Relaxed point defects in La2MoO6 (I41/acd)

Each is one defect in a periodic cell, named by the atoms that it adds and removes. Nearby atoms may have rearranged, and its site needn't be the most stable one. Unless it was free, the lattice is the bulk crystal's, which may come from another functional.

Mo in place of one O atom (La32Mo17O95, charge +5, atomic moments summing to 0.9 μB), loosely relaxed in r2SCAN:
144
Lattice="0 11.6004 0 11.6004 0 0 -2.9001 -2.9001 -16.0574" pbc="T T T"
O 1.548 -2.815 -15.971
O 4.31 -0.017 -15.994
O 7.256 0.04 -16.032
O 1.46 0.07 -16.006
O -1.424 2.877 -16.009
O 4.359 2.873 -16.031
O 7.298 3.023 -15.957
O -1.427 5.729 -15.996
O 1.456 5.847 -16.022
O -1.435 8.68 -16.015
La 8.798 -1.346 -14.795
La 0.023 1.48 -14.756
La 2.88 4.329 -14.809
La 2.825 -1.308 -14.685
La 5.809 1.459 -14.718
La 8.833 4.289 -14.688
La 0.007 7.264 -14.711
La 5.669 7.131 -14.324
O 7.698 8.227 -13.408
O 6.73 5.221 -13.254
O 4.822 9.195 -13.274
O 0.964 -0.472 -13.162
O 6.803 -0.477 -13.203
O -1.88 0.41 -13.212
O 1.919 2.507 -13.202
O 4.784 3.312 -13.162
O -0.93 3.389 -13.171
O 3.795 6.199 -13.199
O -1.02 9.21 -13.174
O 3.858 0.537 -13.112
O 7.783 2.369 -13.148
O 1.029 5.35 -13.139
O -1.925 6.35 -13.131
O 1.878 8.192 -13.139
Mo 5.845 -1.482 -12.091
Mo 8.659 7.363 -12.091
Mo -0.056 -1.41 -12.026
Mo 8.752 1.379 -12.027
Mo 2.887 1.556 -12.015
Mo 0.082 4.319 -12.016
Mo 5.771 4.278 -12.033
Mo 2.807 7.176 -12.023
O 6.833 9.068 -11.057
O 4.832 5.307 -10.952
O 7.698 6.325 -11.044
O 3.84 8.164 -11.005
O 4.906 -0.561 -10.927
O -1 -0.425 -10.884
O 7.752 0.427 -10.926
O 1.94 0.545 -10.925
O -1.904 2.38 -10.921
O 3.892 2.477 -10.873
O 1.038 3.333 -10.883
O 6.766 3.346 -10.919
O -0.916 5.264 -10.923
O 9.624 8.286 -10.932
O 0.914 9.21 -10.926
O 1.879 6.25 -10.835
La 2.885 -1.457 -9.292
La 5.783 1.459 -9.269
La 8.702 4.335 -9.294
La -0.005 7.223 -9.264
La 5.785 7.233 -9.269
La 8.714 -1.431 -9.233
La -0.008 1.442 -9.203
La 2.882 4.325 -9.187
O 4.296 0 -8.058
O 7.213 0.027 -8.065
O 7.213 5.784 -8.088
O -1.401 8.698 -8.069
O 4.357 8.692 -8.081
O 7.263 8.695 -8.054
O 1.426 -0.037 -8.037
O 4.378 2.884 -7.991
O 7.271 2.907 -8.029
O 10.146 2.907 -8.03
O 1.4 5.793 -7.984
O 4.318 5.795 -7.991
O 10.118 5.778 -8.05
O 1.481 8.685 -8.03
O 10.121 -0.001 -7.904
O 1.463 2.884 -7.945
La 8.705 7.233 -6.869
La 5.779 10.162 -6.871
La 2.889 1.404 -6.779
La 8.646 1.483 -6.801
La -0.042 4.34 -6.775
La 5.803 4.349 -6.797
La 2.895 7.251 -6.795
La 0.03 10.095 -6.807
O 7.629 -0.436 -5.257
O 9.709 9.063 -5.27
O 0.417 1.857 -5.244
O 3.85 3.363 -5.153
O 7.737 5.497 -5.151
O 1.978 -0.585 -5.128
O 4.725 0.395 -5.091
O 6.664 2.37 -5.136
O 9.56 3.426 -5.123
O 1.92 5.306 -5.14
O 10.534 6.177 -5.086
O 5.055 6.51 -5.135
O 0.896 8.129 -5.128
O 4.045 9.189 -5.148
O 7.074 8.53 -4.93
O 10.117 -0.058 -4.34
Mo 8.607 10.049 -4.325
Mo 5.724 1.409 -4
Mo 2.898 4.342 -4.021
Mo 8.714 4.519 -4.045
Mo -0.075 7.197 -3.995
Mo 5.967 7.427 -3.96
Mo 3.067 10.169 -4.045
Mo -0.248 1.186 -3.777
O 1.872 3.332 -2.987
O 7.657 3.57 -2.96
O 2.117 9.113 -2.962
O 6.786 0.494 -2.883
O 3.88 5.33 -2.899
O 10.597 8.259 -2.877
O 3.905 -0.434 -2.782
O 1.072 0.48 -2.827
O 4.805 2.422 -2.848
O 10.636 2.505 -2.835
O 9.712 5.352 -2.779
O 0.942 6.288 -2.844
O 6.845 6.373 -2.833
O 4.916 8.301 -2.825
O 7.791 9.269 -2.69
O 10.158 -0.004 -1.59
La 8.651 1.865 -1.422
La 0.424 10.095 -1.405
Mo 8.788 10.204 -1.361
La 5.75 4.38 -1.251
La 2.924 7.203 -1.251
La 2.945 1.504 -1.23
La 0.05 4.391 -1.233
La 8.71 7.058 -1.225
La 5.613 10.174 -1.232
O 10.009 9.257 -0.26
O 7.814 11.429 -0.293
O 7.421 8.848 -0.097
O 1.474 2.892 0
O 4.367 5.855 -0.004

Mo in place of one O atom (La32Mo17O95, charge +7, atomic moments summing to 0.9 μB), loosely relaxed in r2SCAN:
144
Lattice="0 11.6004 0 11.6004 0 0 -2.9001 -2.9001 -16.0574" pbc="T T T"
O 7.046 6.027 -16.032
O 4.55 8.468 -16.026
O 1.441 0.042 -15.942
O -1.444 2.851 -15.947
La 8.686 -1.435 -14.91
La 2.897 4.319 -14.924
La -0.009 7.243 -14.856
La 5.796 1.442 -14.848
La 2.834 -1.378 -14.694
La -0.005 1.448 -14.701
La 8.762 4.276 -14.699
O 6.944 -0.248 -13.292
O 3.874 0.551 -13.257
O 4.654 3.145 -13.301
O 3.708 6.185 -13.337
O -1.774 6.299 -13.268
O 1.756 8.189 -13.262
O 7.888 8.318 -13.306
O -1.959 0.336 -13.216
O 7.713 2.344 -13.248
O 1.955 2.562 -13.225
O 6.612 4.969 -13.167
O 1.117 5.49 -13.199
O -1.125 8.992 -13.193
O 5.001 -2.069 -13.15
O 0.859 -0.635 -13.101
O -0.879 3.518 -13.119
La 5.798 7.249 -12.736
Mo 2.563 7.014 -12.205
Mo 9.035 7.468 -12.189
Mo 8.519 1.197 -12.142
Mo 3.074 1.696 -12.148
Mo -0.105 -1.623 -12
Mo 5.963 -1.1 -11.985
Mo 5.648 3.998 -12.008
Mo 0.089 4.502 -12.016
O 7.781 6.585 -11.28
O 3.81 7.905 -11.297
O 4.977 5.356 -11.062
O 2.116 0.761 -11.028
O 9.475 2.132 -11.019
O 6.618 9.139 -11.023
O -0.962 -0.566 -10.882
O 4.828 -0.275 -10.924
O 7.532 0.166 -10.944
O 4.07 2.72 -10.948
O 6.768 3.18 -10.923
O 0.938 3.438 -10.905
O -1.009 5.389 -10.943
O 1.743 6.144 -10.859
O 1 9.096 -10.93
O -1.735 8.329 -10.849
La 2.881 -1.431 -9.329
La -0.017 1.434 -9.329
La 8.707 4.314 -9.331
La 8.704 -1.456 -9.172
La 5.769 1.474 -9.216
La 2.889 4.346 -9.205
La 0.023 7.219 -9.222
La 5.805 7.255 -9.138
O 1.415 -0.026 -8.15
O -1.448 2.888 -8.147
O 10.118 5.747 -8.061
O 7.254 5.782 -8.112
O 4.352 8.723 -8.111
O 4.275 -0.007 -8.049
O 7.194 0.019 -8.037
O 1.455 2.877 -8.048
O 4.365 2.905 -7.977
O 7.276 2.934 -8.036
O 1.435 5.787 -7.966
O 4.341 5.809 -8.001
O -1.407 8.667 -8.018
O 1.511 8.704 -8.044
O 10.124 -0.007 -7.94
O 7.256 8.687 -7.897
La 8.663 1.507 -6.863
La 0.064 10.107 -6.866
La 2.852 1.427 -6.829
La -0.026 4.303 -6.836
La 5.818 4.354 -6.797
La 8.762 7.164 -6.844
La 2.902 7.268 -6.798
La 5.717 10.211 -6.845
O 7.668 -0.414 -5.318
O 0.594 2.042 -5.29
O 5.218 6.675 -5.287
O 9.712 9.128 -5.307
O 6.683 2.444 -5.152
O 9.618 3.287 -5.152
O 3.842 3.367 -5.183
O 1.912 5.305 -5.174
O 10.647 6.167 -5.155
O 0.99 8.139 -5.153
O 1.85 -0.531 -5.15
O 4.722 0.489 -5.149
O 7.8 5.396 -5.129
O 3.955 9.242 -5.119
O 10.184 0.048 -4.379
Mo 8.689 10.159 -4.361
O 7.197 8.688 -4.341
Mo 2.882 4.336 -4.053
Mo 8.736 4.357 -4.057
Mo 2.914 10.185 -4.053
Mo 5.69 1.493 -4.045
Mo 0.05 7.133 -4.047
Mo -0.156 1.297 -3.893
Mo 5.946 7.421 -3.88
O 6.707 0.509 -2.951
O 1.865 3.319 -2.995
O 3.912 5.356 -3.011
O 10.66 8.144 -2.956
O 3.803 -0.394 -2.87
O 4.759 2.47 -2.862
O 7.687 3.462 -2.922
O 9.762 5.247 -2.88
O 1.028 6.212 -2.855
O 2.006 9.142 -2.923
O 0.97 0.466 -2.823
O 10.617 2.429 -2.829
O 6.774 6.283 -2.826
O 4.809 8.226 -2.801
O 8.716 10.159 -2.344
La 8.603 1.718 -1.393
La 8.793 6.97 -1.383
La 0.27 10.051 -1.386
La 5.522 10.247 -1.367
La 2.912 1.533 -1.252
La 5.707 4.326 -1.27
La 0.084 4.362 -1.254
La 2.878 7.16 -1.266
Mo 8.7 10.149 -0.53
O 7.372 8.797 -0.391
O 10.027 11.499 -0.371
O 10.112 2.909 -0.109
O 7.274 5.771 -0.112
O 1.376 8.614 -0.05
O 4.35 8.754 -0.077
O 1.434 11.537 -0.083
O 4.413 0.08 -0.022
O 7.196 2.797 -0.035
O 1.45 2.87 0.001
O 4.341 5.819 -0.023
O 10.195 5.891 -0.014

Mo in place of one La atom (La31Mo17O96, charge +3), loosely relaxed in r2SCAN:
144
Lattice="0 11.6004 0 11.6004 0 0 -2.9001 -2.9001 -16.0574" pbc="T T T"
O 1.435 2.906 -16.05
O 1.434 5.816 -16.031
O -1.45 8.668 -15.978
O -1.473 5.77 -15.94
La 2.855 -1.482 -14.858
La 8.648 -1.396 -14.87
La -0.041 1.417 -14.857
La 5.789 1.438 -14.855
La 8.63 4.29 -14.851
La 5.742 7.222 -14.856
La 2.902 4.314 -14.836
La 0.031 7.228 -14.809
O 0.768 -0.679 -13.296
O -2 0.6 -13.265
O 7.695 8.079 -13.341
O 6.657 -0.591 -13.245
O 3.935 0.4 -13.171
O 1.959 2.306 -13.195
O 7.683 2.575 -13.169
O -1.024 3.351 -13.188
O 4.834 3.382 -13.192
O 3.831 6.277 -13.211
O 4.607 9.15 -13.232
O 0.966 5.201 -13.12
O 1.794 8.162 -13.052
O 6.83 5.358 -13.033
O -1.617 -2.122 -12.705
O -1.598 6.962 -12.601
Mo 5.62 -1.48 -12.127
Mo 2.958 1.386 -12.058
Mo 8.729 1.611 -12.078
Mo 0.012 4.211 -12.011
Mo 5.807 4.337 -12.039
Mo 2.876 7.214 -12.034
Mo -0.214 -1.249 -11.939
Mo 8.727 7.922 -11.94
O 6.59 9.005 -11.173
O 7.668 0.663 -11.08
O -0.839 0.052 -10.969
O 1.97 0.354 -11.001
O 4.796 -0.502 -10.855
O 3.918 2.372 -10.906
O -1.919 2.57 -10.872
O 1.034 3.227 -10.901
O -0.889 5.209 -10.862
O 4.838 5.372 -10.938
O 1.936 6.233 -10.872
O 3.795 8.234 -10.884
O 6.765 3.449 -10.822
O 0.61 9.265 -10.814
O 8.107 6.804 -10.716
O 9.047 9.391 -10.35
La 5.826 1.406 -9.382
La 2.94 -1.465 -9.282
La 0.102 1.505 -9.271
La 2.947 4.296 -9.308
La 8.761 4.32 -9.28
La 0.076 7.132 -9.264
La 5.81 7.186 -9.347
Mo 8.805 9.924 -8.671
O 7.488 -0.363 -8.316
O 10.017 -0.35 -8.124
O 4.442 2.835 -8.072
O 7.338 2.763 -8.064
O 1.431 5.769 -8.058
O 4.357 5.76 -8.097
O 4.508 8.659 -8.056
O 1.435 -0.019 -7.992
O 4.416 -0.048 -8.004
O -1.365 2.802 -7.993
O 1.556 2.89 -7.982
O 7.247 5.791 -8.017
O 10.158 5.777 -7.978
O 1.49 8.652 -8.049
O 7.531 8.746 -7.965
O 10.073 8.717 -7.929
La 2.976 1.438 -6.753
La 8.735 1.449 -6.785
La 5.814 4.284 -6.819
La 2.955 7.181 -6.815
La 0.069 4.303 -6.736
La 0.16 10.097 -6.696
La 5.755 10.104 -6.727
La 8.722 7.045 -6.625
O 7.77 -0.518 -5.313
O -0.948 0.411 -5.277
O 4.905 0.439 -5.169
O 6.856 2.382 -5.22
O 9.68 3.272 -5.218
O 3.924 3.356 -5.154
O 1.972 5.308 -5.19
O 4.794 6.186 -5.202
O 6.716 8.138 -5.181
O 1.058 8.228 -5.171
O 3.905 9.101 -5.214
O 1.971 -0.555 -5.119
O 0.963 2.357 -5.114
O 7.744 5.213 -5.148
O -0.895 6.267 -5.128
O 9.703 9.139 -5.142
Mo 8.728 10.175 -4.076
Mo -0.055 1.383 -4.04
Mo 5.891 1.414 -4.048
Mo 8.694 4.195 -4.032
Mo 2.971 4.374 -4.036
Mo 0.092 7.246 -4.011
Mo 5.717 7.194 -4.041
Mo 2.924 10.024 -4.014
O 9.724 -0.451 -2.968
O 6.863 0.386 -2.976
O 7.765 9.203 -2.958
O 0.925 0.457 -2.892
O 4.903 2.333 -2.909
O 10.57 2.39 -2.941
O 7.684 3.266 -2.902
O 2.007 3.403 -2.924
O 9.644 5.2 -2.942
O 3.938 5.346 -2.893
O 1.044 6.242 -2.907
O 6.733 6.273 -2.931
O 4.762 8.202 -2.917
O 10.699 8.17 -2.88
O 1.925 9.105 -2.859
O 3.877 11.033 -2.928
La 2.881 1.414 -1.257
La -0.006 4.336 -1.288
La 8.681 7.227 -1.281
La 5.783 10.108 -1.258
La 8.667 1.418 -1.246
La 5.783 4.32 -1.245
La 2.888 7.232 -1.191
La -0.005 10.143 -1.185
O 1.422 2.851 -0.078
O 10.124 2.938 -0.053
O 10.138 5.821 -0.059
O 7.229 8.626 -0.054
O 10.123 0.018 -0.03
O 7.22 2.843 0
O 4.312 2.903 -0.047
O 7.245 5.743 -0.037
O 1.416 5.754 -0.023
O 10.114 8.707 -0.007
O 7.213 11.532 -0.044
O 4.328 11.589 -0.02

Mo in place of one La atom (La31Mo17O96, charge +2, atomic moments summing to 0.9 μB), loosely relaxed in r2SCAN:
144
Lattice="0 11.6004 0 11.6004 0 0 -2.9001 -2.9001 -16.0574" pbc="T T T"
O 1.437 2.913 -16.053
O 1.431 5.818 -16.021
O -1.448 8.665 -15.984
O -1.469 5.77 -15.932
La 2.855 -1.478 -14.854
La 8.651 -1.401 -14.871
La -0.038 1.418 -14.863
La 5.787 1.436 -14.85
La 8.633 4.288 -14.851
La 2.902 4.309 -14.823
La 0.024 7.236 -14.797
La 5.75 7.222 -14.848
O 0.794 -0.663 -13.303
O -1.996 0.598 -13.287
O 7.722 8.093 -13.347
O 6.661 -0.588 -13.247
O 3.938 0.398 -13.167
O 1.96 2.306 -13.2
O 7.685 2.562 -13.17
O -1.042 3.338 -13.195
O 4.831 3.373 -13.189
O 3.833 6.274 -13.209
O 4.613 9.148 -13.238
O 0.953 5.184 -13.114
O 1.802 8.164 -13.062
O 6.823 5.346 -13.048
O -1.562 -2.139 -12.775
O -1.569 6.956 -12.579
Mo 5.625 -1.481 -12.13
Mo 2.956 1.387 -12.056
Mo 8.743 1.603 -12.085
Mo -0.202 -1.257 -11.962
Mo -0.004 4.194 -12.005
Mo 5.806 4.331 -12.037
Mo 2.881 7.218 -12.033
Mo 8.731 7.892 -11.929
O 6.596 9.003 -11.178
O 7.693 0.645 -11.085
O -0.854 0.035 -10.991
O 1.971 0.356 -10.999
O 4.804 -0.506 -10.858
O 3.913 2.372 -10.906
O -1.911 2.567 -10.878
O 1.024 3.215 -10.904
O -0.893 5.197 -10.855
O 4.841 5.365 -10.937
O 1.94 6.239 -10.879
O 3.803 8.239 -10.888
O 6.767 3.437 -10.829
O 8.064 6.736 -10.776
O 0.631 9.266 -10.832
O 9.111 9.269 -10.423
La 5.854 1.383 -9.354
La 2.937 -1.462 -9.273
La 0.071 1.478 -9.253
La 2.945 4.299 -9.299
La 8.755 4.318 -9.271
La 0.054 7.163 -9.255
La 5.823 7.211 -9.327
Mo 8.819 9.923 -8.761
O 7.458 -0.296 -8.246
O 10.035 -0.288 -8.097
O 4.44 2.838 -8.069
O 7.332 2.783 -8.061
O 1.424 5.775 -8.059
O 4.352 5.764 -8.089
O 1.495 8.654 -8.057
O 4.484 8.662 -8.051
O 1.443 -0.016 -7.997
O 4.407 -0.043 -8.009
O -1.368 2.817 -7.994
O 1.549 2.893 -7.983
O 7.24 5.79 -8.032
O 10.152 5.779 -7.987
O 7.481 8.739 -7.991
O 10.11 8.706 -7.925
La 2.973 1.433 -6.765
La 8.729 1.403 -6.812
La 5.82 4.287 -6.826
La 2.947 7.193 -6.819
La 5.802 10.111 -6.763
La 0.054 4.31 -6.747
La 8.716 7.094 -6.662
La 0.12 10.103 -6.722
O 7.764 -0.513 -5.259
O 4.903 0.446 -5.162
O 10.646 0.409 -5.246
O 6.844 2.388 -5.208
O 9.677 3.286 -5.2
O 3.921 3.359 -5.156
O 7.735 5.227 -5.155
O 1.971 5.307 -5.189
O 4.798 6.196 -5.196
O 6.723 8.148 -5.165
O 1.048 8.234 -5.165
O 3.898 9.101 -5.194
O 1.97 -0.542 -5.12
O 0.963 2.357 -5.118
O -0.9 6.278 -5.127
O 9.697 9.138 -5.122
Mo -0.043 1.383 -4.034
Mo 5.882 1.42 -4.042
Mo 8.684 4.213 -4.037
Mo 2.968 4.372 -4.037
Mo 5.726 7.197 -4.035
Mo 0.081 7.255 -4.01
Mo 2.916 10.035 -4.016
Mo 8.727 10.167 -4.049
O 9.721 -0.459 -2.938
O 6.846 0.402 -2.949
O 0.937 0.452 -2.884
O 4.887 2.347 -2.908
O 10.586 2.385 -2.928
O 7.682 3.276 -2.898
O 1.999 3.401 -2.926
O 9.638 5.213 -2.939
O 3.933 5.344 -2.891
O 1.038 6.247 -2.91
O 6.739 6.266 -2.924
O 4.773 8.193 -2.9
O 10.691 8.176 -2.867
O 1.92 9.112 -2.854
O 7.759 9.195 -2.93
O 3.877 11.034 -2.922
La 2.884 1.413 -1.261
La -0.008 4.338 -1.296
La 8.68 7.227 -1.276
La 5.784 10.108 -1.256
La 8.667 1.421 -1.249
La 5.786 4.32 -1.247
La 2.887 7.237 -1.195
La -0.004 10.141 -1.185
O 1.423 2.851 -0.085
O 4.314 2.905 -0.052
O 10.123 2.942 -0.054
O 10.138 5.82 -0.054
O 10.121 0.02 -0.028
O 7.221 2.842 0.002
O 7.245 5.742 -0.031
O 1.416 5.753 -0.029
O 7.228 8.625 -0.042
O 10.114 8.708 -0.002
O 7.216 11.53 -0.039
O 4.329 11.59 -0.015
